Relaxed structures from a DFT study of H at the coincidence interface of Ru(0001) with N-terminated TiN(111)

They can include metastable forms and reference structures, such as a clean host or a free molecule. Learned potentials proposed many of the starting structures, and made any amorphous part.

A periodic cell (HN52Ru96Ti39), relaxed in r2SCAN with the first 42 atoms held:
188
Lattice="10.8172 0 0 -5.4086 9.368 0 0 0 21.232" pbc="T T T"
Ti 9.142 0.447 17.533
Ti 2.053 4.12 17.533
Ti -0.006 6.266 17.526
Ti 2.904 6.96 17.526
Ti -2.039 8.423 17.533
Ti 0.849 9.133 17.526
Ti 4.146 1.973 17.613
Ti 7.047 2.635 17.568
Ti -0.863 3.334 17.613
Ti 4.995 4.84 17.568
Ti -2.886 5.515 17.568
Ti 5.872 7.684 17.613
Ti 1.249 1.207 17.658
N 6.658 4.33 18.434
N 5.812 1.442 18.498
N 8.687 2.13 18.496
N 3.737 3.673 18.496
N -1.236 5.042 18.498
N 4.58 6.506 18.498
N -3.269 7.188 18.496
N 1.652 5.78 18.646
N -0.401 7.94 18.646
N 2.496 8.638 18.646
N 2.963 0.699 18.653
N 0.832 2.946 18.653
N 5.36 9.345 18.653
Ru 1.287 4.35 20.306
Ru -1.457 8.971 20.306
Ru 3.917 9.037 20.306
Ru 2.669 1.918 20.371
Ru 5.381 1.933 20.412
Ru 8.085 2.048 20.424
Ru -0.076 2.082 20.371
Ru 3.967 4.235 20.424
Ru 6.658 4.33 20.426
Ru -1.445 4.423 20.412
Ru 2.571 6.641 20.393
Ru 5.22 6.634 20.412
Ru -2.897 6.708 20.424
Ru -0.116 6.714 20.393
Ru -4.254 8.991 20.371
Ru 1.291 9.004 20.393
Ru -0.105 0.437 1.209
Ru 2.595 0.419 1.21
Ru 5.295 0.416 1.223
Ru 8.014 0.43 1.212
Ru -1.438 2.776 1.24
Ru 1.26 2.767 1.21
Ru 3.952 2.752 1.239
Ru -0.087 5.107 1.223
Ru 2.602 5.106 1.213
Ru -4.173 7.464 1.24
Ru -1.459 7.456 1.212
Ru 1.25 7.453 1.21
Ru 3.95 7.469 1.224
Ru 6.663 2.775 1.251
Ru -2.813 5.112 1.25
Ru 5.308 5.105 1.25
Ru 1.258 4.331 3.344
Ru -0.102 6.672 3.345
Ru 2.605 6.669 3.343
Ru -1.454 9.006 3.343
Ru 1.254 9.015 3.345
Ru 3.951 9.018 3.343
Ru -0.096 1.992 3.36
Ru 2.607 1.982 3.358
Ru 5.317 1.982 3.36
Ru 8.014 1.992 3.356
Ru -1.451 4.341 3.362
Ru 3.959 4.325 3.356
Ru 6.661 4.33 3.365
Ru -2.809 6.67 3.355
Ru 5.298 6.668 3.36
Ru -4.163 9.013 3.357
Ru -0.096 0.421 5.496
Ru 2.608 0.432 5.496
Ru 5.304 0.43 5.52
Ru 8.011 0.423 5.51
Ru -1.449 2.763 5.499
Ru 1.248 2.769 5.497
Ru 3.952 2.773 5.497
Ru 6.651 2.772 5.508
Ru -2.801 5.107 5.506
Ru -0.099 5.107 5.521
Ru 2.604 5.115 5.515
Ru 5.313 5.118 5.501
Ru -4.15 7.457 5.498
Ru -1.448 7.454 5.513
Ru 1.252 7.454 5.513
Ru 3.961 7.457 5.521
Ru -0.092 1.977 7.605
Ru 2.603 1.992 7.607
Ru 7.993 1.978 7.622
Ru 1.261 4.327 7.621
Ru 3.985 4.347 7.636
Ru -2.8 6.648 7.635
Ru 2.606 6.685 7.648
Ru -4.147 9.015 7.606
Ru -1.457 9.009 7.62
Ru 3.957 9.024 7.62
Ru 5.309 1.996 7.658
Ru -1.438 4.338 7.651
Ru 6.639 4.347 7.657
Ru -0.086 6.663 7.651
Ru 5.32 6.664 7.656
Ru 1.245 9.01 7.65
H 7.881 3.562 8.864
Ru -0.064 0.375 9.661
Ru 8.001 0.361 9.696
Ru 2.631 0.477 9.661
Ru 5.288 0.454 9.705
Ru -1.455 2.648 9.717
Ru 1.2 2.764 9.659
Ru 3.887 2.858 9.684
Ru -0.09 5.09 9.726
Ru 2.574 5.148 9.685
Ru -4.044 7.471 9.685
Ru -1.398 7.47 9.685
Ru 1.254 7.453 9.729
Ru 3.993 7.452 9.706
Ru 5.295 5.21 9.812
Ru 6.548 2.701 9.874
Ru -2.706 5.11 9.87
N 6.648 4.339 11.31
N 5.848 1.427 11.482
N -1.243 5.078 11.481
N 1.637 5.785 11.458
N 4.542 6.479 11.479
N -0.396 7.942 11.469
N 2.488 8.627 11.469
N 10.782 0.021 11.633
N 2.916 0.69 11.633
N 8.776 2.167 11.588
N 0.858 2.913 11.63
N 3.727 3.575 11.582
N -3.361 7.246 11.583
Ti 7.53 0.954 12.535
Ti -0.392 1.714 12.517
Ti 2.507 2.378 12.508
Ti 5.412 3.095 12.514
Ti 8.348 3.871 12.522
Ti 3.293 5.262 12.53
Ti 6.197 6.019 12.506
Ti -1.679 6.771 12.524
Ti -3.781 8.899 12.512
Ti 4.597 0.229 12.554
Ti 0.418 4.6 12.562
Ti 1.245 7.454 12.577
Ti 4.132 8.162 12.552
N 4.167 1.936 13.848
N 7.068 2.656 13.811
N -0.844 3.372 13.849
N 4.997 4.81 13.81
N -2.918 5.525 13.81
N -0.009 6.254 13.827
N 2.911 6.965 13.827
N 5.824 7.682 13.848
N 0.835 9.139 13.828
N 9.153 0.475 13.858
N 1.247 1.208 13.9
N 2.068 4.094 13.855
N -2.073 8.42 13.856
Ti 5.825 1.43 15.039
Ti 8.727 2.163 15.041
Ti 3.742 3.62 15.039
Ti 6.656 4.33 15.01
Ti -1.234 5.06 15.039
Ti 1.668 5.798 15.043
Ti 4.559 6.501 15.038
Ti -3.321 7.205 15.038
Ti -0.397 7.914 15.041
Ti 2.471 8.644 15.043
Ti 2.92 0.731 15.075
Ti 0.822 2.895 15.075
Ti 5.405 9.364 15.075
N 7.494 0.962 16.241
N 5.405 3.127 16.213
N 8.323 3.848 16.213
N 3.321 5.289 16.241
N 6.24 6.016 16.212
N -1.663 6.74 16.241
N 4.579 0.247 16.255
N -0.404 1.686 16.286
N 2.488 2.398 16.285
N 0.415 4.573 16.256
N 1.248 7.453 16.267
N 4.159 8.171 16.256
N -3.749 8.905 16.285

A periodic cell (HN52Ru96Ti39), relaxed in r2SCAN with the first 42 atoms held:
188
Lattice="10.8172 0 0 -5.4086 9.368 0 0 0 21.232" pbc="T T T"
Ti 9.142 0.447 17.533
Ti 2.053 4.12 17.533
Ti -0.006 6.266 17.526
Ti 2.904 6.96 17.526
Ti -2.039 8.423 17.533
Ti 0.849 9.133 17.526
Ti 4.146 1.973 17.613
Ti 7.047 2.635 17.568
Ti -0.863 3.334 17.613
Ti 4.995 4.84 17.568
Ti -2.886 5.515 17.568
Ti 5.872 7.684 17.613
Ti 1.249 1.207 17.658
N 6.658 4.33 18.434
N 5.812 1.442 18.498
N 8.687 2.13 18.496
N 3.737 3.673 18.496
N -1.236 5.042 18.498
N 4.58 6.506 18.498
N -3.269 7.188 18.496
N 1.652 5.78 18.646
N -0.401 7.94 18.646
N 2.496 8.638 18.646
N 2.963 0.699 18.653
N 0.832 2.946 18.653
N 5.36 9.345 18.653
Ru 1.287 4.35 20.306
Ru -1.457 8.971 20.306
Ru 3.917 9.037 20.306
Ru 2.669 1.918 20.371
Ru 5.381 1.933 20.412
Ru 8.085 2.048 20.424
Ru -0.076 2.082 20.371
Ru 3.967 4.235 20.424
Ru 6.658 4.33 20.426
Ru -1.445 4.423 20.412
Ru 2.571 6.641 20.393
Ru 5.22 6.634 20.412
Ru -2.897 6.708 20.424
Ru -0.116 6.714 20.393
Ru -4.254 8.991 20.371
Ru 1.291 9.004 20.393
Ru -0.107 0.438 1.21
Ru 2.593 0.42 1.21
Ru 5.293 0.416 1.222
Ru 8.012 0.431 1.212
Ru -1.44 2.776 1.24
Ru 1.258 2.767 1.21
Ru 3.95 2.752 1.24
Ru 6.661 2.775 1.25
Ru -2.815 5.112 1.25
Ru -0.088 5.108 1.222
Ru 2.601 5.107 1.212
Ru 5.307 5.105 1.25
Ru -4.175 7.465 1.24
Ru -1.461 7.456 1.212
Ru 1.248 7.453 1.209
Ru 3.948 7.469 1.222
Ru 1.254 4.332 3.343
Ru -0.107 6.673 3.342
Ru 2.6 6.67 3.341
Ru -1.458 9.007 3.343
Ru 1.25 9.016 3.341
Ru 3.946 9.019 3.342
Ru -0.101 1.993 3.361
Ru 2.603 1.982 3.361
Ru 5.314 1.983 3.359
Ru 8.009 1.993 3.354
Ru -1.457 4.342 3.359
Ru 3.956 4.327 3.355
Ru 6.657 4.331 3.364
Ru -2.814 6.67 3.355
Ru 5.294 6.667 3.358
Ru -4.168 9.013 3.36
Ru -0.108 0.421 5.493
Ru 2.605 0.431 5.493
Ru 5.3 0.43 5.517
Ru 8.002 0.425 5.512
Ru -1.463 2.766 5.495
Ru 1.24 2.776 5.493
Ru 3.948 2.776 5.494
Ru 6.647 2.775 5.509
Ru -2.81 5.105 5.51
Ru -0.107 5.11 5.517
Ru 2.597 5.118 5.511
Ru 5.309 5.118 5.509
Ru -4.158 7.453 5.495
Ru -1.453 7.453 5.512
Ru 1.245 7.455 5.509
Ru 3.952 7.456 5.517
Ru -0.134 1.997 7.595
Ru 2.619 2.009 7.595
Ru 7.983 1.999 7.638
Ru 1.252 4.339 7.613
Ru 3.971 4.346 7.637
Ru -2.808 6.648 7.637
Ru -0.097 6.669 7.65
Ru 2.596 6.685 7.65
Ru -4.156 8.987 7.595
Ru -1.455 9.005 7.614
Ru 3.94 9.017 7.615
Ru 5.301 2 7.654
Ru -1.468 4.324 7.653
Ru 6.654 4.331 7.681
Ru 5.312 6.669 7.654
Ru 1.236 9.008 7.651
H 1.247 1.209 8.736
Ru -0.114 0.358 9.685
Ru 7.996 0.371 9.692
Ru 2.662 0.456 9.685
Ru 5.293 0.463 9.708
Ru -1.514 2.668 9.697
Ru 1.19 2.813 9.685
Ru 3.89 2.869 9.696
Ru -0.136 5.086 9.707
Ru 2.551 5.15 9.69
Ru 3.984 7.445 9.709
Ru -4.05 7.457 9.697
Ru -1.407 7.474 9.691
Ru 1.242 7.454 9.737
Ru 6.581 2.729 9.791
Ru -2.741 5.068 9.789
Ru 5.3 5.198 9.79
N 6.659 4.329 11.313
N 5.855 1.423 11.48
N -1.237 5.09 11.482
N 1.652 5.792 11.475
N 4.543 6.481 11.481
N -0.388 7.939 11.47
N 2.49 8.63 11.472
N 10.782 0.02 11.646
N 2.922 0.69 11.645
N 8.775 2.173 11.588
N 0.862 2.916 11.646
N 3.732 3.576 11.589
N -3.346 7.243 11.586
Ti 7.529 0.957 12.537
Ti -0.395 1.719 12.518
Ti 2.515 2.377 12.517
Ti 5.427 3.091 12.491
Ti 8.351 3.885 12.491
Ti 3.303 5.265 12.536
Ti 6.204 6.021 12.491
Ti -1.67 6.772 12.538
Ti -3.778 8.897 12.517
Ti 4.605 0.227 12.555
Ti 0.425 4.605 12.554
Ti 1.25 7.455 12.58
Ti 4.131 8.162 12.555
N 7.07 2.657 13.809
N 5.003 4.812 13.809
N -2.914 5.524 13.809
N -0.003 6.254 13.831
N 2.916 6.967 13.832
N 5.827 7.681 13.849
N 0.838 9.139 13.832
N 9.154 0.478 13.86
N 1.25 1.208 13.903
N 4.172 1.936 13.85
N -0.841 3.375 13.85
N 2.074 4.096 13.86
N -2.07 8.419 13.86
Ti 5.824 1.43 15.04
Ti 8.729 2.165 15.041
Ti 3.748 3.62 15.04
Ti 6.659 4.33 15.002
Ti -1.23 5.058 15.04
Ti 1.671 5.797 15.045
Ti 4.564 6.504 15.04
Ti -3.319 7.207 15.04
Ti -0.395 7.916 15.046
Ti 2.474 8.647 15.046
Ti 10.816 0 15.077
Ti 2.921 0.728 15.077
Ti 0.828 2.895 15.077
N 7.496 0.964 16.241
N 5.408 3.128 16.212
N 8.325 3.849 16.212
N 3.324 5.289 16.241
N 6.242 6.015 16.212
N -1.662 6.739 16.241
N 4.581 0.247 16.258
N -0.403 1.688 16.287
N 2.491 2.399 16.286
N 0.416 4.573 16.257
N 1.25 7.453 16.268
N 4.161 8.171 16.257
N -3.748 8.905 16.287

A periodic cell (HN52Ru96Ti39), relaxed in r2SCAN with the first 42 atoms held:
188
Lattice="10.8172 0 0 -5.4086 9.368 0 0 0 21.232" pbc="T T T"
Ti 9.142 0.447 17.533
Ti 2.053 4.12 17.533
Ti -0.006 6.266 17.526
Ti 2.904 6.96 17.526
Ti -2.039 8.423 17.533
Ti 0.849 9.133 17.526
Ti 4.146 1.973 17.613
Ti 7.047 2.635 17.568
Ti -0.863 3.334 17.613
Ti 4.995 4.84 17.568
Ti -2.886 5.515 17.568
Ti 5.872 7.684 17.613
Ti 1.249 1.207 17.658
N 6.658 4.33 18.434
N 5.812 1.442 18.498
N 8.687 2.13 18.496
N 3.737 3.673 18.496
N -1.236 5.042 18.498
N 4.58 6.506 18.498
N -3.269 7.188 18.496
N 1.652 5.78 18.646
N -0.401 7.94 18.646
N 2.496 8.638 18.646
N 2.963 0.699 18.653
N 0.832 2.946 18.653
N 5.36 9.345 18.653
Ru 1.287 4.35 20.306
Ru -1.457 8.971 20.306
Ru 3.917 9.037 20.306
Ru 2.669 1.918 20.371
Ru 5.381 1.933 20.412
Ru 8.085 2.048 20.424
Ru -0.076 2.082 20.371
Ru 3.967 4.235 20.424
Ru 6.658 4.33 20.426
Ru -1.445 4.423 20.412
Ru 2.571 6.641 20.393
Ru 5.22 6.634 20.412
Ru -2.897 6.708 20.424
Ru -0.116 6.714 20.393
Ru -4.254 8.991 20.371
Ru 1.291 9.004 20.393
Ru -0.109 0.433 1.209
Ru 2.592 0.416 1.21
Ru 5.291 0.412 1.224
Ru 8.011 0.427 1.212
Ru 3.948 2.748 1.24
Ru -1.442 2.772 1.241
Ru 1.258 2.763 1.21
Ru -0.09 5.104 1.223
Ru 2.599 5.103 1.212
Ru 5.305 5.101 1.249
Ru 1.246 7.449 1.209
Ru -4.176 7.46 1.24
Ru -1.462 7.452 1.212
Ru 3.946 7.465 1.223
Ru 6.66 2.771 1.25
Ru -2.816 5.108 1.25
Ru 1.252 4.323 3.343
Ru -0.11 6.664 3.346
Ru 2.598 6.661 3.342
Ru -1.461 8.998 3.345
Ru 1.246 9.007 3.343
Ru 3.944 9.011 3.342
Ru -0.104 1.984 3.36
Ru 2.6 1.974 3.363
Ru 5.311 1.974 3.361
Ru 8.007 1.984 3.358
Ru -1.459 4.332 3.36
Ru 3.953 4.318 3.355
Ru 6.654 4.323 3.363
Ru -2.816 6.662 3.355
Ru 5.292 6.658 3.358
Ru -4.17 9.006 3.358
Ru -0.109 0.41 5.495
Ru 2.592 0.416 5.494
Ru 5.297 0.412 5.52
Ru 8 0.411 5.512
Ru -1.464 2.748 5.501
Ru 1.234 2.758 5.496
Ru 3.941 2.764 5.496
Ru 6.645 2.761 5.503
Ru -2.816 5.089 5.51
Ru -0.11 5.095 5.521
Ru 2.593 5.103 5.512
Ru 5.305 5.103 5.506
Ru -4.164 7.442 5.496
Ru -1.46 7.438 5.512
Ru 1.242 7.441 5.51
Ru 3.949 7.443 5.517
Ru -0.111 1.964 7.61
Ru 2.568 1.984 7.599
Ru 5.329 1.989 7.644
Ru 7.973 1.98 7.639
Ru -1.474 4.306 7.65
Ru 1.248 4.308 7.618
Ru 3.968 4.339 7.635
Ru -2.815 6.627 7.633
Ru -0.103 6.65 7.65
Ru 2.592 6.667 7.648
Ru -4.17 8.993 7.603
Ru -1.471 8.966 7.615
Ru 3.944 9.006 7.618
Ru 6.646 4.307 7.684
Ru 5.306 6.648 7.65
Ru 1.233 8.985 7.652
H 4.004 1.259 8.786
Ru 7.993 0.347 9.691
Ru -0.082 0.36 9.661
Ru 2.577 0.442 9.692
Ru -1.508 2.645 9.686
Ru 1.177 2.758 9.668
Ru 3.872 2.882 9.716
Ru -0.144 5.062 9.701
Ru 2.551 5.135 9.689
Ru -4.062 7.448 9.685
Ru -1.429 7.423 9.694
Ru 1.237 7.423 9.732
Ru 3.985 7.432 9.705
Ru 5.309 0.375 9.792
Ru 6.591 2.7 9.811
Ru -2.747 5.044 9.791
Ru 5.295 5.184 9.799
N 6.661 4.328 11.302
N -0.38 7.982 11.434
N 5.855 1.436 11.486
N -1.236 5.1 11.48
N 1.653 5.805 11.467
N 4.548 6.487 11.482
N 2.497 8.645 11.482
N 10.787 0.03 11.636
N 2.92 0.695 11.644
N 8.783 2.187 11.59
N 0.864 2.918 11.637
N 3.729 3.588 11.596
N -3.336 7.252 11.576
Ti 7.535 0.974 12.533
Ti -0.391 1.724 12.517
Ti 2.511 2.384 12.519
Ti 5.427 3.106 12.499
Ti 8.36 3.896 12.497
Ti 0.427 4.611 12.546
Ti 3.304 5.276 12.535
Ti 6.212 6.033 12.486
Ti -1.662 6.79 12.539
Ti 4.135 8.174 12.548
Ti -3.775 8.904 12.517
Ti 4.601 0.245 12.583
Ti 1.258 7.465 12.578
N 7.073 2.664 13.81
N -0.838 3.383 13.848
N 5.006 4.819 13.808
N -2.91 5.533 13.804
N -0.001 6.264 13.824
N 2.919 6.976 13.829
N 5.831 7.686 13.846
N 0.842 9.146 13.833
N 9.159 0.485 13.86
N 1.25 1.214 13.902
N 4.171 1.943 13.851
N 2.074 4.102 13.857
N -2.069 8.427 13.859
Ti 5.826 1.436 15.044
Ti 8.731 2.172 15.041
Ti 3.748 3.623 15.04
Ti 6.661 4.337 15.002
Ti -1.228 5.067 15.036
Ti 1.67 5.804 15.039
Ti 4.566 6.508 15.037
Ti -3.315 7.213 15.038
Ti -0.393 7.922 15.046
Ti 2.474 8.653 15.042
Ti 0.001 0.004 15.077
Ti 2.921 0.734 15.08
Ti 0.827 2.903 15.075
N 7.498 0.968 16.242
N 5.409 3.133 16.212
N 8.327 3.854 16.212
N 3.324 5.293 16.239
N 6.243 6.02 16.21
N -1.66 6.744 16.241
N 4.582 0.251 16.258
N -0.402 1.691 16.285
N 2.491 2.403 16.286
N 0.418 4.577 16.256
N 1.251 7.456 16.267
N 4.161 8.175 16.255
N -3.748 8.909 16.287

A periodic cell (HN52Ru96Ti39), relaxed in r2SCAN with the first 42 atoms held:
188
Lattice="10.8172 0 0 -5.4086 9.368 0 0 0 21.232" pbc="T T T"
Ti 9.142 0.447 17.533
Ti 2.053 4.12 17.533
Ti -0.006 6.266 17.526
Ti 2.904 6.96 17.526
Ti -2.039 8.423 17.533
Ti 0.849 9.133 17.526
Ti 4.146 1.973 17.613
Ti 7.047 2.635 17.568
Ti -0.863 3.334 17.613
Ti 4.995 4.84 17.568
Ti -2.886 5.515 17.568
Ti 5.872 7.684 17.613
Ti 1.249 1.207 17.658
N 6.658 4.33 18.434
N 5.812 1.442 18.498
N 8.687 2.13 18.496
N 3.737 3.673 18.496
N -1.236 5.042 18.498
N 4.58 6.506 18.498
N -3.269 7.188 18.496
N 1.652 5.78 18.646
N -0.401 7.94 18.646
N 2.496 8.638 18.646
N 2.963 0.699 18.653
N 0.832 2.946 18.653
N 5.36 9.345 18.653
Ru 1.287 4.35 20.306
Ru -1.457 8.971 20.306
Ru 3.917 9.037 20.306
Ru 2.669 1.918 20.371
Ru 5.381 1.933 20.412
Ru 8.085 2.048 20.424
Ru -0.076 2.082 20.371
Ru 3.967 4.235 20.424
Ru 6.658 4.33 20.426
Ru -1.445 4.423 20.412
Ru 2.571 6.641 20.393
Ru 5.22 6.634 20.412
Ru -2.897 6.708 20.424
Ru -0.116 6.714 20.393
Ru -4.254 8.991 20.371
Ru 1.291 9.004 20.393
Ru -0.108 0.437 1.209
Ru 2.593 0.418 1.21
Ru 5.293 0.415 1.222
Ru 8.013 0.43 1.213
Ru -1.44 2.775 1.24
Ru 1.258 2.766 1.209
Ru 3.95 2.751 1.24
Ru -2.815 5.112 1.249
Ru -0.088 5.107 1.222
Ru 2.601 5.105 1.212
Ru -4.174 7.463 1.24
Ru -1.461 7.455 1.212
Ru 1.247 7.452 1.209
Ru 3.948 7.468 1.223
Ru 6.661 2.774 1.25
Ru 5.307 5.104 1.25
Ru 1.255 4.329 3.344
Ru -0.107 6.67 3.342
Ru 2.6 6.667 3.342
Ru -1.458 9.005 3.343
Ru 1.25 9.013 3.343
Ru 3.947 9.017 3.344
Ru -0.1 1.99 3.361
Ru 2.603 1.979 3.359
Ru 5.313 1.98 3.36
Ru 8.009 1.99 3.356
Ru -1.456 4.339 3.359
Ru 3.956 4.324 3.356
Ru 6.657 4.328 3.365
Ru -2.813 6.669 3.355
Ru 5.295 6.664 3.358
Ru -4.166 9.011 3.358
Ru -0.099 0.418 5.493
Ru 2.602 0.429 5.496
Ru 5.297 0.427 5.52
Ru 7.999 0.421 5.511
Ru -1.46 2.765 5.495
Ru 1.243 2.768 5.494
Ru 3.946 2.771 5.499
Ru 6.645 2.773 5.506
Ru -2.811 5.102 5.506
Ru -0.106 5.106 5.519
Ru 2.596 5.114 5.514
Ru 5.311 5.114 5.509
Ru -1.454 7.449 5.513
Ru 3.953 7.449 5.51
Ru -4.156 7.452 5.498
Ru 1.244 7.451 5.509
Ru -0.086 1.992 7.597
Ru 2.594 1.99 7.608
Ru 7.959 2.012 7.626
Ru -1.469 4.331 7.648
Ru 1.252 4.32 7.619
Ru 3.973 4.343 7.636
Ru -2.808 6.641 7.635
Ru -0.096 6.662 7.649
Ru 2.599 6.682 7.65
Ru -4.146 9.006 7.604
Ru -1.464 9.007 7.62
Ru 1.227 9.001 7.649
Ru 3.95 8.986 7.603
Ru 5.304 1.995 7.657
Ru 6.655 4.324 7.685
Ru 5.308 6.664 7.652
H 9.342 1.164 8.752
Ru 7.956 0.348 9.725
Ru -0.039 0.355 9.682
Ru 2.625 0.476 9.661
Ru 5.285 0.455 9.712
Ru -1.492 2.709 9.73
Ru 1.2 2.769 9.668
Ru 3.881 2.855 9.687
Ru -0.135 5.077 9.708
Ru 2.556 5.145 9.689
Ru 1.239 7.443 9.725
Ru 3.988 7.433 9.713
Ru -4.051 7.463 9.689
Ru -1.41 7.462 9.691
Ru 6.564 2.726 9.812
Ru -2.74 5.069 9.795
Ru 5.3 5.197 9.795
N 6.655 4.33 11.302
N 5.85 1.426 11.482
N -1.238 5.09 11.482
N 1.648 5.791 11.469
N 4.544 6.481 11.482
N -0.389 7.944 11.467
N 2.49 8.631 11.485
N 10.789 0.021 11.646
N 2.919 0.692 11.633
N 8.77 2.174 11.594
N 0.864 2.914 11.635
N 3.729 3.578 11.582
N -3.346 7.244 11.581
Ti 7.528 0.962 12.54
Ti -0.392 1.72 12.518
Ti 2.513 2.378 12.514
Ti 5.421 3.094 12.498
Ti 8.351 3.884 12.496
Ti 3.301 5.265 12.533
Ti 6.205 6.024 12.494
Ti -1.67 6.774 12.535
Ti -3.774 8.898 12.518
Ti 4.601 0.231 12.553
Ti 0.426 4.603 12.555
Ti 1.248 7.454 12.579
Ti 4.132 8.165 12.556
N 4.17 1.937 13.848
N 7.067 2.659 13.811
N -0.84 3.376 13.848
N 5.002 4.812 13.808
N -2.915 5.525 13.809
N -0.005 6.255 13.829
N 2.916 6.968 13.83
N 5.829 7.681 13.848
N 0.835 9.14 13.833
N 9.155 0.478 13.861
N 1.25 1.209 13.902
N 2.073 4.096 13.857
N -2.071 8.421 13.858
Ti 5.823 1.431 15.04
Ti 8.729 2.166 15.042
Ti 3.745 3.621 15.039
Ti 6.658 4.331 15.004
Ti -1.231 5.06 15.037
Ti 1.67 5.799 15.043
Ti 4.564 6.504 15.039
Ti -3.32 7.208 15.041
Ti -0.396 7.916 15.045
Ti 2.473 8.647 15.045
Ti 10.816 -0.001 15.077
Ti 2.921 0.73 15.076
Ti 0.827 2.896 15.075
N 7.495 0.964 16.241
N 5.407 3.128 16.212
N 8.325 3.85 16.212
N 3.323 5.289 16.24
N 6.242 6.016 16.212
N -1.662 6.74 16.241
N 4.58 0.248 16.257
N -0.403 1.688 16.286
N 2.49 2.399 16.285
N 0.416 4.574 16.256
N 1.249 7.453 16.267
N 4.16 8.172 16.257
N -3.748 8.906 16.286
